Relaxed structures: R-3m CuAlO2(01-12) on P21/m TiS3(001)

3 cells of CuAlO2(01-12) on 3 of TiS3(001), with [01-1-1] along [1-10]; the film is strained by +3.4% and −1.5% in the plane and −0.6% along its normal. The learned potential PET-MAD placed the film on the substrate, for up to three pairs of terminations. DFT then relaxed up to 6 Å on each side of the interface, with the rest of the substrate held and the rest of the film rigid, and the same atoms of each slab alone.

The interface (24 Al, 24 Cu, 48 O, 54 S and 18 Ti atoms), relaxed in r2SCAN+rVV10:
168
Lattice="3.4028 4.9879 0 -6.8057 4.9879 0 0 0 56" pbc="T T F"
S -2.558 1.92 6.607
S 0.845 1.92 6.607
S -5.95 4.876 6.603
S -2.547 4.876 6.603
S 0.856 4.876 6.603
S -2.558 6.908 6.607
Ti -0.851 0.904 8.103
Ti -4.253 5.892 8.103
Ti -0.85 5.892 8.103
S -4.253 3.399 9.003
S -0.85 3.399 9.003
S -4.253 8.387 9.003
S -5.954 5.888 9.867
S -2.551 5.888 9.867
S 0.852 5.888 9.867
Ti -2.552 3.394 10.763
Ti 0.851 3.394 10.763
Ti -2.552 8.382 10.763
S -0.851 2.369 12.252
S -4.253 4.398 12.279
S -0.851 4.398 12.279
S 2.552 4.398 12.279
S -4.253 7.357 12.252
S -0.851 7.357 12.252
S -2.552 3.06 15.34
S 0.851 3.06 15.34
S -5.955 6.018 15.313
S -2.552 6.018 15.313
S 0.851 6.018 15.313
S -2.552 8.047 15.34
Ti -0.851 2.034 16.829
Ti -4.253 7.022 16.829
Ti -0.851 7.022 16.829
S -4.253 4.532 17.726
S -0.851 4.532 17.726
S 2.552 4.532 17.726
S -2.552 2.034 18.602
S 0.851 2.034 18.602
S -2.552 7.022 18.602
Ti -5.955 4.531 19.499
Ti -2.552 4.531 19.499
Ti 0.851 4.531 19.499
S -4.253 3.506 20.988
S -0.851 3.506 20.988
S -4.253 5.535 21.016
S -0.851 5.535 21.016
S 2.552 5.535 21.016
S -4.253 8.494 20.988
S -2.552 2.167 24.05
S 0.851 2.167 24.05
S -2.552 7.155 24.05
S -2.552 4.196 24.077
S 0.851 4.196 24.077
S -2.552 9.184 24.077
Ti -4.253 3.171 25.566
Ti -0.851 3.171 25.566
Ti -4.253 8.159 25.566
S -4.269 5.65 26.441
S -0.839 5.69 26.442
S -0.844 0.673 26.47
S -2.559 3.165 27.336
S 0.855 3.17 27.331
S -2.547 8.161 27.346
Ti -5.95 5.653 28.237
Ti -2.565 5.669 28.177
Ti 0.854 5.673 28.224
S -0.942 4.606 29.555
S -4.177 6.702 29.612
S -0.754 1.709 29.768
S -4.313 4.678 29.798
S 2.435 4.663 29.823
S -0.737 6.616 29.847
O -0.227 4.293 32.313
O -2.512 5.951 32.309
O -4.785 7.598 32.351
Cu -1.229 2.764 32.667
Cu -3.525 4.43 32.663
Cu -5.783 6.083 32.727
Al 1.516 4.3 32.773
Al -0.755 5.976 32.756
Al -3.04 7.607 32.811
O 1.146 6.205 33.059
O -1.141 7.866 33.073
O -3.396 9.513 33.079
O 1.385 4.146 34.616
O -0.88 5.806 34.603
O -3.152 7.46 34.637
Cu 0.381 2.616 35.045
Cu -1.884 4.275 35.031
Al 0.956 5.948 35.004
Al -1.31 7.606 35.011
Al -3.585 9.269 35.017
Cu -4.155 5.931 35.059
O -0.616 1.091 35.468
O -2.884 2.754 35.466
O -5.157 4.411 35.472
O 0.715 5.622 36.865
O -1.55 7.283 36.869
O -3.822 8.948 36.871
Al -0.856 0.765 37.343
Al -3.124 2.428 37.343
Al -5.393 4.091 37.343
Cu -0.289 4.091 37.345
Cu -2.557 5.753 37.345
Cu -4.826 7.416 37.345
O -1.3 2.556 37.846
O -3.569 4.218 37.846
O -5.837 5.881 37.846
O 2.253 5.371 39.184
O -0.016 7.034 39.184
O -2.284 8.697 39.184
Al -1.595 2.176 39.686
Al -3.864 3.839 39.686
Cu 1.241 3.839 39.688
Al -6.132 5.502 39.686
Cu -1.028 5.501 39.688
Cu -3.296 7.164 39.688
O 0.229 2.304 40.189
O -2.039 3.966 40.189
O -4.308 5.629 40.189
O -1.889 1.794 41.527
O -4.157 3.457 41.527
O -6.426 5.12 41.527
Al -0.065 1.924 42.029
Al -2.334 3.587 42.029
Al -4.603 5.25 42.029
Cu 0.502 5.249 42.031
Cu -1.767 6.912 42.031
Cu -4.036 8.575 42.031
O -0.51 3.714 42.532
O -2.778 5.377 42.532
O -5.047 7.04 42.532
O -0.359 1.542 43.87
O -2.628 3.205 43.87
O -4.897 4.867 43.87
Al -0.804 3.335 44.372
Al -3.073 4.997 44.372
Cu 2.031 4.997 44.374
Al -5.342 6.66 44.372
Cu -0.237 6.66 44.374
Cu -2.506 8.323 44.374
O 1.025 3.467 44.851
O -1.243 5.13 44.851
O -3.512 6.793 44.851
O -1.042 3.013 46.249
O -3.31 4.675 46.249
O -5.579 6.338 46.249
Al 0.787 3.143 46.711
Al -1.482 4.805 46.711
Al -3.751 6.468 46.711
Cu 1.361 6.483 46.685
Cu -0.908 8.146 46.685
Cu -3.176 9.808 46.685
O 0.357 4.951 47.108
O -1.911 6.614 47.108
O -4.18 8.277 47.108
O 0.606 2.889 48.662
O -1.663 4.551 48.662
O -3.931 6.214 48.662
Al 0.237 4.803 48.947
Al -2.031 6.465 48.947
Al -4.3 8.128 48.947
Cu -0.427 1.328 49.033
Cu -2.696 2.991 49.033
Cu -4.965 4.653 49.033
O 1.969 4.796 49.464
O -0.3 6.458 49.464
O -2.568 8.121 49.464

The strained slab of R-3m CuAlO2(01-12) alone (24 Al, 24 Cu and 48 O atoms), relaxed in r2SCAN+rVV10:
96
Lattice="3.4028 4.9879 0 -6.8057 4.9879 0 0 0 30.24" pbc="T T F"
O -0.207 4.315 6.52
O -2.476 5.978 6.52
O -4.745 7.64 6.52
Cu -1.213 2.799 6.968
Al 1.521 4.303 7.041
Cu -3.481 4.461 6.968
Al -0.748 5.966 7.041
Cu -5.75 6.124 6.968
Al -3.016 7.629 7.041
O 1.156 6.221 7.323
O -1.113 7.883 7.323
O -3.381 9.546 7.323
O 1.398 4.152 8.87
O -0.87 5.814 8.87
O -3.139 7.477 8.87
Cu 0.395 2.622 9.306
Cu -1.874 4.285 9.306
Cu -4.143 5.948 9.306
Al 0.97 5.961 9.268
Al -1.298 7.623 9.268
Al -3.567 9.286 9.268
O -0.606 1.1 9.73
O -2.874 2.763 9.73
O -5.143 4.425 9.73
O 0.728 5.632 11.126
O -1.541 7.295 11.126
O -3.81 8.957 11.126
Al -0.845 0.777 11.605
Al -3.113 2.439 11.605
Al -5.382 4.102 11.605
Cu -0.278 4.102 11.607
Cu -2.546 5.764 11.607
Cu -4.815 7.427 11.607
O -1.289 2.567 12.108
O -3.557 4.229 12.108
O -5.826 5.892 12.108
O 2.264 5.383 13.446
O -0.004 7.045 13.446
O -2.273 8.708 13.446
Al -1.584 2.187 13.948
Al -3.852 3.85 13.948
Cu 1.252 3.85 13.95
Al -6.121 5.513 13.948
Cu -1.017 5.512 13.95
Cu -3.285 7.175 13.95
O 0.241 2.315 14.451
O -2.028 3.978 14.451
O -4.296 5.64 14.451
O -1.878 1.805 15.789
O -4.146 3.468 15.789
O -6.415 5.131 15.789
Al -0.054 1.935 16.291
Al -2.323 3.598 16.291
Al -4.591 5.261 16.291
Cu 0.513 5.26 16.293
Cu -1.756 6.923 16.293
Cu -4.024 8.586 16.293
O -0.498 3.725 16.794
O -2.767 5.388 16.794
O -5.035 7.051 16.794
O -0.348 1.553 18.132
O -2.617 3.216 18.132
O -4.885 4.879 18.132
Al -0.793 3.346 18.634
Al -3.062 5.009 18.634
Cu 2.042 5.008 18.636
Al -5.33 6.671 18.634
Cu -0.226 6.671 18.636
Cu -2.495 8.334 18.636
O 1.037 3.478 19.113
O -1.232 5.141 19.113
O -3.5 6.804 19.113
O -1.03 3.024 20.511
O -3.299 4.686 20.511
O -5.567 6.349 20.511
Cu -2.031 1.506 20.947
Cu -4.299 3.169 20.947
Cu -6.568 4.832 20.947
Al 0.798 3.154 20.973
Al -1.471 4.816 20.973
Al -3.739 6.479 20.973
O 0.369 4.963 21.37
O -1.9 6.625 21.37
O -4.169 8.288 21.37
O 0.617 2.9 22.924
O -1.651 4.562 22.924
O -3.92 6.225 22.924
Al 0.249 4.814 23.21
Al -2.02 6.477 23.21
Al -4.288 8.139 23.21
Cu -0.416 1.339 23.295
Cu -2.685 3.002 23.295
Cu -4.953 4.664 23.295
O 1.98 4.807 23.726
O -0.288 6.47 23.726
O -2.557 8.132 23.726
